Relaxed structures from a DFT study of these cases:
- the sublimation Al2(OtBu)6(s) → Al2(OtBu)6(g); molecular crystal, 1 formula unit per primitive cell, hypothetical packing copied from the In analogue, an ordered model of a disordered crystal
- the sublimation 1/2 Al2(OtBu)6(s) → AlC12H27O3(g); molecular crystal, 1 formula unit per primitive cell, hypothetical packing copied from the In analogue, an ordered model of a disordered crystal
- gaseous Al2(OtBu)6 in the saturated vapor over solid Al2(OtBu)6; molecular crystal, 1 formula unit per primitive cell, hypothetical packing copied from the In analogue, an ordered model of a disordered crystal
- gaseous AlC12H27O3 in the saturated vapor over solid Al2(OtBu)6; molecular crystal, 1 formula unit per primitive cell, hypothetical packing copied from the In analogue, an ordered model of a disordered crystal
- gaseous AlC12H27O3, the monomer of Al2(OtBu)6; 1 formula unit per primitive cell, hypothetical packing copied from the In analogue, an ordered model of a disordered crystal

They can include metastable forms, forms that only their symmetry keeps from distorting, and reference structures, such as a clean host or a free molecule. Many lattices were held, and may come from another functional.

The crystal (AlC12H27O3), relaxed in rev-vdW-DF2 with the lattice free:
{"group": "P-1", "cell": {"a": 9.698, "b": 9.717, "c": 9.854, "alpha": 86.78, "beta": 68.91, "gamma": 60.58}, "sites": [["Al", "2i", 0.1344, 0.362, 0.4007], ["C", "2i", 0.0608, 0.6031, 0.145], ["C", "2i", 0.0862, 0.0067, 0.2569], ["C", "2i", 0.0954, 0.3636, 0.7176], ["C", "2i", 0.1893, 0.4411, 0.7441], ["C", "2i", 0.1981, 0.0786, 0.2486], ["C", "2i", 0.2146, 0.1844, 0.6663], ["C", "2i", 0.2587, 0.1216, 0.0942], ["C", "2i", 0.353, 0.9597, 0.2848], ["C", "2i", 0.3648, 0.5499, 0.3392], ["C", "2i", 0.411, 0.7242, 0.6454], ["C", "2i", 0.4439, 0.6612, 0.8845], ["C", "2i", 0.46, 0.3709, 0.2828], ["H", "2i", 0.0207, 0.6498, 0.053], ["H", "2i", 0.0257, 0.9079, 0.7683], ["H", "2i", 0.0399, 0.9785, 0.3684], ["H", "2i", 0.1042, 0.5714, 0.7749], ["H", "2i", 0.1259, 0.6619, 0.1637], ["H", "2i", 0.1472, 0.2062, 0.068], ["H", "2i", 0.1474, 0.1312, 0.6415], ["H", "2i", 0.1529, 0.4738, 0.1123], ["H", "2i", 0.1592, 0.896, 0.1778], ["H", "2i", 0.2354, 0.391, 0.8326], ["H", "2i", 0.2591, 0.1267, 0.7536], ["H", "2i", 0.2756, 0.6192, 0.2847], ["H", "2i", 0.2896, 0.576, 0.4586], ["H", "2i", 0.3005, 0.4178, 0.6439], ["H", "2i", 0.3096, 0.9278, 0.3951], ["H", "2i", 0.3147, 0.6873, 0.6704], ["H", "2i", 0.3285, 0.1592, 0.5674], ["H", "2i", 0.3356, 0.1772, 0.0891], ["H", "2i", 0.3383, 0.015, 0.0094], ["H", "2i", 0.3443, 0.8525, 0.6864], ["H", "2i", 0.3525, 0.6178, 0.9163], ["H", "2i", 0.3719, 0.7906, 0.9232], ["H", "2i", 0.4308, 0.0132, 0.2828], ["H", "2i", 0.4341, 0.8491, 0.2043], ["H", "2i", 0.4554, 0.5933, 0.3171], ["H", "2i", 0.4657, 0.3988, 0.0602], ["H", "2i", 0.4753, 0.707, 0.5251], ["O", "2i", 0.0345, 0.4345, 0.5997], ["O", "2i", 0.0941, 0.2209, 0.3548], ["O", "2i", 0.3435, 0.3135, 0.3148]]}

A free molecule (2 Al, 24 C, 54 H and 6 O atoms), relaxed in rev-vdW-DF2:
86
pbc="F F F"
H -0.293 -2.522 5.018
H -1.776 -2.74 4.041
H -1.053 -1.12 4.218
H 1.939 -1.841 2.017
H 1.921 -1.945 3.797
H 1.141 -0.571 2.968
H 0.896 -4.15 1.823
H -0.642 -4.504 2.655
H 0.865 -4.317 3.6
H -1.878 -4.013 0.083
H -1.778 -3.944 -1.706
H -3.212 -4.656 -0.918
H -4.845 -3.12 0.349
H -4.528 -1.364 0.408
H -3.481 -2.494 1.321
H -4.336 -1.225 -2.111
H -4.699 -2.972 -2.245
H -3.215 -2.302 -2.984
H 0.293 2.522 -5.018
H 1.776 2.74 -4.041
H 1.053 1.12 -4.218
H -1.939 1.841 -2.017
H -1.921 1.945 -3.797
H -1.141 0.571 -2.968
H -0.896 4.15 -1.823
H 0.642 4.504 -2.655
H -0.865 4.317 -3.6
H 1.878 4.013 -0.083
H 1.778 3.944 1.706
H 3.212 4.656 0.918
H 4.845 3.12 -0.349
H 4.528 1.364 -0.408
H 3.481 2.494 -1.321
H 4.336 1.225 2.111
H 4.699 2.972 2.245
H 3.215 2.302 2.984
H 2.177 -2.901 0.088
H 2.141 -3.685 -1.515
H 0.622 -3.43 -0.62
H 3.365 -0.873 -0.812
H 2.714 0 -2.232
H 3.424 -1.622 -2.435
H -0.353 -2.113 -2.624
H 1.169 -2.466 -3.504
H 0.602 -0.785 -3.333
H -2.177 2.901 -0.088
H -2.141 3.685 1.515
H -0.622 3.43 0.62
H -3.365 0.873 0.812
H -2.714 0 2.232
H -3.424 1.622 2.435
H 0.353 2.113 2.624
H -1.169 2.466 3.504
H -0.602 0.785 3.333
O -0.76 -2.051 1.724
O -2.108 -1.459 -0.753
O 0.76 2.051 -1.724
O 2.108 1.459 0.753
O 0.713 -0.752 -0.609
O -0.713 0.752 0.609
C -0.824 -2.191 4.111
C 1.329 -1.654 2.915
C 0.304 -3.946 2.727
C -2.456 -3.857 -0.842
C -4.051 -2.357 0.389
C -3.893 -2.233 -2.119
C 0.824 2.191 -4.111
C -1.329 1.654 -2.915
C -0.304 3.946 -2.727
C 2.456 3.857 0.842
C 4.051 2.357 -0.389
C 3.893 2.233 2.119
C 1.606 -2.991 -0.848
C 2.823 -0.991 -1.762
C 0.668 -1.757 -2.826
C -1.606 2.991 0.848
C -2.823 0.991 1.762
C -0.668 1.757 2.826
C 0.016 -2.444 2.853
C -3.115 -2.471 -0.821
C -0.016 2.444 -2.853
C 3.115 2.471 0.821
C 1.459 -1.632 -1.525
C -1.459 1.632 1.525
Al -0.842 -1.067 0.334
Al 0.842 1.067 -0.334

A free molecule (2 Al, 24 C, 54 H and 6 O atoms), relaxed in rev-vdW-DF2:
86
pbc="F F F"
H -1.962 -4.344 3
H -1.602 -4.773 1.301
H -2.551 -3.309 1.671
H 0.373 -1.346 3.049
H -0.799 -2.265 4.028
H -1.359 -1.249 2.672
H 1.684 -3.466 2.546
H 0.858 -4.868 1.815
H 0.546 -4.436 3.521
H 1.953 -3.925 -0.663
H 3.197 -2.998 -1.56
H 2.665 -4.592 -2.16
H 0.288 -4.844 -3.122
H -0.783 -3.417 -3.192
H -0.382 -4.159 -1.613
H 0.959 -2.06 -4.427
H 2.063 -3.468 -4.436
H 2.607 -1.903 -3.763
H -1.684 3.466 -2.546
H -0.858 4.868 -1.815
H -0.546 4.436 -3.521
H 2.551 3.309 -1.671
H 1.962 4.344 -3
H 1.602 4.773 -1.301
H 1.359 1.249 -2.672
H -0.373 1.346 -3.049
H 0.799 2.265 -4.028
H -1.953 3.925 0.663
H -3.197 2.998 1.56
H -2.665 4.592 2.16
H -0.288 4.844 3.122
H 0.783 3.417 3.192
H 0.382 4.159 1.613
H -0.959 2.06 4.427
H -2.063 3.468 4.436
H -2.607 1.903 3.763
H 2.84 -1.932 0.85
H 2.482 -1.119 2.402
H 4.096 -0.962 1.658
H 2.156 1.376 2.49
H 2.389 2.37 1.019
H 3.794 1.613 1.812
H 3.088 -0.495 -1.287
H 4.397 0.401 -0.452
H 3.012 1.281 -1.15
H -2.482 1.119 -2.402
H -4.096 0.962 -1.658
H -2.84 1.932 -0.85
H -3.794 -1.613 -1.812
H -2.156 -1.376 -2.49
H -2.389 -2.37 -1.019
H -4.397 -0.401 0.452
H -3.012 -1.281 1.15
H -3.088 0.495 1.287
O -0.122 -2.685 0.732
O 0.834 -1.763 -1.827
O 0.122 2.685 -0.732
O -0.834 1.763 1.827
O 1.128 0.08 0.407
O -1.128 -0.08 -0.407
C -1.711 -3.936 2.008
C -0.56 -1.928 3.006
C 0.739 -4.028 2.516
C 2.327 -3.667 -1.666
C 0.013 -3.908 -2.61
C 1.746 -2.583 -3.863
C -0.739 4.028 -2.516
C 1.711 3.936 -2.008
C 0.56 1.928 -3.006
C -2.327 3.667 1.666
C -0.013 3.908 2.61
C -1.746 2.583 3.863
C 3.018 -1.023 1.446
C 2.733 1.471 1.557
C 3.311 0.359 -0.632
C -3.018 1.023 -1.446
C -2.733 -1.471 -1.557
C -3.311 -0.359 0.632
C -0.411 -3.123 2.056
C 1.223 -2.975 -2.478
C 0.411 3.123 -2.056
C -1.223 2.975 2.478
C 2.565 0.225 0.694
C -2.565 -0.225 -0.694
Al 0.199 -1.355 -0.287
Al -0.199 1.355 0.287

A free molecule (1 Al, 12 C, 27 H and 3 O atoms), relaxed in rev-vdW-DF2:
43
pbc="F F F"
H 2.978 1.002 -3.138
H 1.677 2.029 -2.474
H 1.391 0.282 -2.752
H 3.497 -0.9 0.121
H 4.084 -0.778 -1.56
H 2.453 -1.428 -1.236
H 3.927 1.567 0.499
H 3.175 2.778 -0.574
H 4.518 1.763 -1.177
H 1.04 1.16 2.675
H 0.014 0.03 3.612
H 0.109 1.751 4.079
H -0.997 3.531 2.502
H -1.806 2.959 1.017
H -0.022 2.871 1.159
H -3.261 1.382 2.363
H -2.485 1.901 3.887
H -2.509 0.172 3.436
H -1.9 -2.298 0.834
H -2.535 -3.643 -0.153
H -0.781 -3.524 0.16
H -2.963 -0.587 -0.682
H -2.601 -0.595 -2.436
H -3.64 -1.863 -1.731
H -0.29 -3.555 -2.325
H -2.032 -3.665 -2.71
H -1.042 -2.344 -3.398
O 1.481 0.826 -0.107
O -1.108 0.398 1.225
O -0.373 -1.223 -1.119
Al 0 0 0
C 2.135 1.028 -2.43
C 3.196 -0.681 -0.915
C 3.621 1.773 -0.538
C 0.09 1.058 3.224
C -0.971 2.767 1.709
C -2.418 1.196 3.045
C -1.694 -2.94 -0.036
C -2.756 -1.231 -1.551
C -1.203 -2.969 -2.507
C 2.605 0.729 -1.003
C -1.093 1.358 2.299
C -1.512 -2.088 -1.296
